Relaxed structures: P-3m1 Sc2C(01-11) on R3m Ga3PO7(11-20)

3 cells of Sc2C(01-11) on 2 of Ga3PO7(11-20), with [1-213] along [1-102]; the film is strained by +1.8% and −4.6% in the plane and +1.5% along its normal. The learned potential PET-MAD placed the film on the substrate, for up to three pairs of terminations. DFT then relaxed up to 6 Å on each side of the interface, with the rest of the substrate held and the rest of the film rigid, and the same atoms of each slab alone.

The interface (15 C, 30 Ga, 70 O, 10 P and 30 Sc atoms), relaxed in r2SCAN+rVV10:
155
Lattice="-2.1013 6.041 0 -8.0555 -6.041 0 0 0 44.8" pbc="T T F"
O -9.889 -0.449 6.676
O -4.811 -0.449 6.676
O -5.527 -3.869 6.996
O -2.55 2.172 6.996
Ga -6.077 0.81 7.152
Ga -0.999 0.81 7.152
O -7.478 -2.268 7.443
O -4.5 3.773 7.443
P -6.623 -3.423 8.005
Ga -8.656 -0.84 8.005
Ga -3.578 -0.84 8.005
P -3.646 2.618 8.005
O -7.708 -4.534 8.298
O -4.731 1.507 8.298
O -7.094 0.136 8.519
O -2.016 0.136 8.519
O -6.046 -3.177 9.399
O -3.069 2.864 9.399
O -9.592 -0.974 9.689
O -4.514 -0.974 9.689
Ga -5.839 0.369 9.91
Ga -0.76 0.369 9.91
Ga -4.837 -2.581 10.676
Ga -1.86 3.46 10.676
O -8.68 -4.021 10.77
O -5.703 2.02 10.77
O -6.979 -0.543 11.037
O -1.901 -0.543 11.037
Ga -7.51 -3.8 12.242
O -5.889 -2.884 12.242
O -8.58 -1.952 12.242
O -3.501 -1.952 12.242
P -7.884 -0.54 12.242
P -2.805 -0.54 12.242
O -9.015 0.465 12.242
O -3.936 0.465 12.242
Ga -4.533 2.241 12.242
O -2.912 3.157 12.242
O -7.052 -0.502 13.506
O -1.974 -0.502 13.506
O -8.64 -4.032 13.741
O -5.663 2.009 13.741
Ga -4.822 -2.622 13.781
Ga -1.845 3.419 13.781
Ga -5.872 0.398 14.649
Ga -0.794 0.398 14.649
O -9.691 -1.011 14.689
O -4.612 -1.011 14.689
O -6.001 -3.523 14.924
O -3.024 2.518 14.924
O -7.529 -4.973 16.187
P -6.833 -3.56 16.187
O -7.964 -2.556 16.187
Ga -8.561 -0.78 16.187
Ga -3.482 -0.78 16.187
O -6.94 0.136 16.187
O -1.861 0.136 16.187
O -4.552 1.068 16.187
P -3.856 2.481 16.187
O -4.987 3.486 16.187
O -6.001 -3.523 17.451
O -3.024 2.518 17.451
O -9.691 -1.011 17.686
O -4.612 -1.011 17.686
Ga -5.872 0.398 17.726
Ga -0.794 0.398 17.726
O -8.64 -4.032 18.634
Ga -4.822 -2.622 18.594
O -5.663 2.009 18.634
Ga -1.845 3.419 18.594
O -7.052 -0.502 18.869
O -1.974 -0.502 18.869
Ga -7.51 -3.8 20.132
O -5.889 -2.884 20.132
O -8.58 -1.952 20.132
O -3.501 -1.952 20.132
P -7.884 -0.54 20.132
P -2.805 -0.54 20.132
O -9.015 0.465 20.132
O -3.936 0.465 20.132
Ga -4.533 2.241 20.132
O -2.912 3.157 20.132
O -7.023 -0.512 21.391
O -1.934 -0.478 21.375
O -8.642 -4 21.65
O -5.703 1.976 21.611
Ga -1.872 3.425 21.637
Ga -4.837 -2.655 21.688
Ga -5.785 0.376 22.537
Ga -0.754 0.402 22.541
O -4.545 -1.069 22.632
O -9.617 -1.015 22.57
O -3.349 2.767 22.584
O -5.821 -3.43 23.101
Ga -8.51 -0.876 24.027
O -1.813 0.005 24.026
O -6.911 0.126 24.011
P -3.689 2.441 24.031
O -7.742 -4.598 24.067
O -4.358 1.041 24.062
Ga -3.441 -0.849 24.155
P -6.641 -3.554 24.371
O -4.769 3.399 24.631
O -7.361 -2.225 24.744
O -2.413 2.618 24.857
O -9.61 -0.652 25.453
O -5.86 -3.921 25.643
Ga -6.142 -0.492 25.622
Ga -1.031 0.905 25.557
O -4.405 -1.182 25.726
Sc -2.849 3.958 26.498
Sc -5.924 2.543 26.677
Sc -8.819 0.207 27.133
C -6.574 0.064 27.384
C -3.917 2.138 27.461
C -9.191 -2.068 27.766
Sc -4.29 -0.025 27.789
Sc -7.047 -2.224 28.016
Sc -1.609 1.855 28.082
Sc -4.172 2.514 29.639
Sc -6.795 0.498 29.65
Sc -9.543 -1.547 29.805
C -7.26 -1.702 30.149
C -4.604 0.284 30.065
C -1.957 2.262 30.235
Sc -5.052 -1.904 30.534
Sc -7.744 -3.94 30.575
Sc -2.407 0.096 30.586
Sc -7.521 -1.389 32.435
Sc -4.836 0.625 32.435
Sc -2.151 2.639 32.435
C -7.979 -3.624 32.77
C -5.294 -1.61 32.77
C -2.609 0.403 32.77
Sc -5.747 -3.846 33.104
Sc -3.062 -1.833 33.104
Sc -0.377 0.181 33.104
Sc -8.18 -3.364 35.012
Sc -5.494 -1.35 35.012
Sc -2.809 0.664 35.012
C -5.945 -3.565 35.346
C -3.26 -1.552 35.346
C -0.575 0.462 35.346
Sc -8.482 0.24 35.636
Sc -5.796 2.254 35.636
Sc -3.111 4.268 35.636
Sc -6.064 -3.385 37.571
Sc -3.379 -1.372 37.571
Sc -0.694 0.642 37.571
C -8.594 0.418 37.858
C -5.909 2.431 37.858
C -3.224 4.445 37.858
Sc -9.132 -1.677 38.208
Sc -6.447 0.336 38.208
Sc -3.762 2.35 38.208

The strained slab of P-3m1 Sc2C(01-11) alone (15 C and 30 Sc atoms), relaxed in r2SCAN+rVV10:
45
Lattice="-2.1013 6.041 0 -8.0555 -6.041 0 0 0 24" pbc="T T F"
Sc -8.852 0.374 6.537
Sc -6.167 2.388 6.538
Sc -3.482 4.402 6.537
C -9.389 -1.725 6.891
C -6.703 0.289 6.891
C -4.018 2.302 6.891
Sc -7.114 -1.961 7.169
Sc -4.429 0.053 7.169
Sc -1.744 2.067 7.169
Sc -9.501 -1.543 9.105
Sc -6.816 0.471 9.105
Sc -4.13 2.484 9.105
C -7.261 -1.74 9.394
C -4.576 0.274 9.394
C -1.891 2.288 9.394
Sc -7.701 -3.954 9.755
Sc -5.016 -1.94 9.755
Sc -2.331 0.073 9.755
Sc -7.438 -1.463 11.668
Sc -4.753 0.55 11.668
Sc -2.067 2.564 11.668
C -7.896 -3.699 12.003
C -5.211 -1.685 12.003
C -2.526 0.329 12.003
Sc -5.664 -3.921 12.337
Sc -2.979 -1.907 12.337
Sc -0.294 0.106 12.337
Sc -8.096 -3.438 14.245
Sc -5.411 -1.425 14.245
Sc -2.726 0.589 14.245
C -5.862 -3.64 14.579
C -3.176 -1.626 14.579
C -0.491 0.387 14.579
Sc -8.398 0.166 14.868
Sc -5.713 2.179 14.868
Sc -3.028 4.193 14.868
Sc -5.981 -3.46 16.804
Sc -3.296 -1.446 16.804
Sc -0.611 0.567 16.804
C -8.511 0.343 17.091
C -5.825 2.357 17.091
C -3.14 4.37 17.091
Sc -9.049 -1.752 17.441
Sc -6.364 0.261 17.441
Sc -3.679 2.275 17.441

The interface (15 C, 30 Ga, 70 O, 10 P and 30 Sc atoms), relaxed in r2SCAN+rVV10:
155
Lattice="-2.1013 6.041 0 -8.0555 -6.041 0 0 0 44.8" pbc="T T F"
O -9.192 -0.883 6.608
O -4.114 -0.883 6.608
O -6.218 -3.358 6.953
Ga -4.708 -2.436 7.014
O -3.241 2.683 6.953
Ga -1.731 3.604 7.014
O -8.33 -2.74 8.202
O -5.353 3.301 8.202
P -7.002 -3.528 8.303
Ga -8.475 -0.499 8.304
Ga -3.397 -0.499 8.304
O -6.841 0.133 8.329
O -1.763 0.133 8.329
P -4.025 2.513 8.303
O -7.435 -4.962 8.43
O -4.458 1.079 8.43
O -6.146 -3.065 9.445
O -3.169 2.976 9.445
O -9.595 -0.989 9.795
O -4.516 -0.989 9.795
Ga -5.859 0.363 9.819
Ga -0.781 0.363 9.819
Ga -4.802 -2.57 10.73
Ga -1.825 3.471 10.73
O -8.673 -4.024 10.753
O -5.696 2.017 10.753
O -7.01 -0.51 11.026
O -1.932 -0.51 11.026
Ga -7.51 -3.8 12.255
O -5.889 -2.884 12.255
O -8.58 -1.952 12.255
O -3.501 -1.952 12.255
P -7.884 -0.54 12.255
P -2.805 -0.54 12.255
O -9.015 0.465 12.255
O -3.936 0.465 12.255
Ga -4.533 2.241 12.255
O -2.912 3.157 12.255
O -7.052 -0.502 13.518
O -1.974 -0.502 13.518
O -8.64 -4.032 13.753
Ga -4.822 -2.622 13.793
O -5.663 2.009 13.753
Ga -1.845 3.419 13.793
O -9.691 -1.011 14.702
O -4.612 -1.011 14.702
Ga -5.872 0.398 14.662
Ga -0.794 0.398 14.662
O -6.001 -3.523 14.936
O -3.024 2.518 14.936
O -7.529 -4.973 16.2
P -6.833 -3.56 16.2
O -7.964 -2.556 16.2
Ga -8.561 -0.78 16.2
Ga -3.482 -0.78 16.2
O -6.94 0.136 16.2
O -1.861 0.136 16.2
O -4.552 1.068 16.2
P -3.856 2.481 16.2
O -4.987 3.486 16.2
O -6.001 -3.523 17.463
O -3.024 2.518 17.463
O -9.691 -1.011 17.698
O -4.612 -1.011 17.698
Ga -5.872 0.398 17.738
Ga -0.794 0.398 17.738
O -8.64 -4.032 18.647
Ga -4.822 -2.622 18.607
O -5.663 2.009 18.647
Ga -1.845 3.419 18.607
O -7.052 -0.502 18.881
O -1.974 -0.502 18.881
Ga -7.51 -3.8 20.145
O -5.889 -2.884 20.145
O -8.58 -1.952 20.145
O -3.501 -1.952 20.145
P -7.884 -0.54 20.145
P -2.805 -0.54 20.145
O -9.015 0.465 20.145
O -3.936 0.465 20.145
Ga -4.533 2.241 20.145
O -2.912 3.157 20.145
O -7.022 -0.499 21.385
O -2.005 -0.517 21.442
O -8.721 -4.066 21.6
Ga -4.799 -2.642 21.639
O -5.624 2.017 21.65
Ga -1.81 3.479 21.697
O -9.611 -0.902 22.521
O -4.675 -1.069 22.582
Ga -5.943 0.415 22.633
Ga -0.771 0.388 22.558
O -5.956 -3.691 22.688
O -2.867 2.976 23.218
O -7.97 -2.53 23.653
O -4.358 1.076 23.803
P -6.868 -3.532 23.878
Ga -3.454 -0.629 23.89
Ga -8.449 -0.734 24.026
O -1.769 0.027 24.11
O -6.934 0.211 24.144
O -7.503 -4.92 24.151
P -3.884 2.467 24.191
O -5.188 3.336 24.181
O -6.072 -3.086 25.142
O -4.277 -0.877 25.529
Ga -4.279 -2.766 25.685
O -9.373 -1.188 25.657
O -3.372 2.468 25.661
Sc -0.662 0.295 25.875
Ga -1.447 2.954 26.198
Sc -6.835 -2.993 27.159
Sc -3.718 -0.585 27.371
C -4.217 -2.974 27.578
C -1.594 -0.85 27.578
C -6.84 -4.951 27.716
Sc -4.048 3.009 27.869
Sc -9.486 -0.97 28.026
Sc -6.811 0.916 27.994
Sc -4.49 -2.573 29.762
Sc -1.781 -0.505 29.789
Sc -7.167 -4.573 29.857
C -9.725 -0.726 30.234
C -7.015 1.277 30.197
C -4.343 3.317 30.152
Sc -7.465 -0.927 30.578
Sc -4.784 1.104 30.551
Sc -2.129 3.122 30.574
Sc -9.918 -0.413 32.462
Sc -7.233 1.6 32.462
Sc -4.548 3.614 32.462
C -7.691 -0.635 32.797
C -5.006 1.379 32.797
C -2.321 3.392 32.797
Sc -8.145 -2.871 33.131
Sc -5.46 -0.857 33.131
Sc -2.774 1.156 33.131
Sc -7.892 -0.375 35.039
Sc -5.207 1.639 35.039
Sc -2.521 3.653 35.039
C -8.342 -2.59 35.373
C -5.657 -0.576 35.373
C -2.972 1.438 35.373
Sc -6.092 -2.811 35.663
Sc -3.407 -0.798 35.663
Sc -0.722 1.216 35.663
Sc -8.462 -2.41 37.598
Sc -5.777 -0.396 37.598
Sc -3.091 1.617 37.598
C -6.205 -2.634 37.885
C -3.52 -0.621 37.885
C -0.835 1.393 37.885
Sc -6.743 -4.729 38.235
Sc -4.058 -2.716 38.235
Sc -1.373 -0.702 38.235
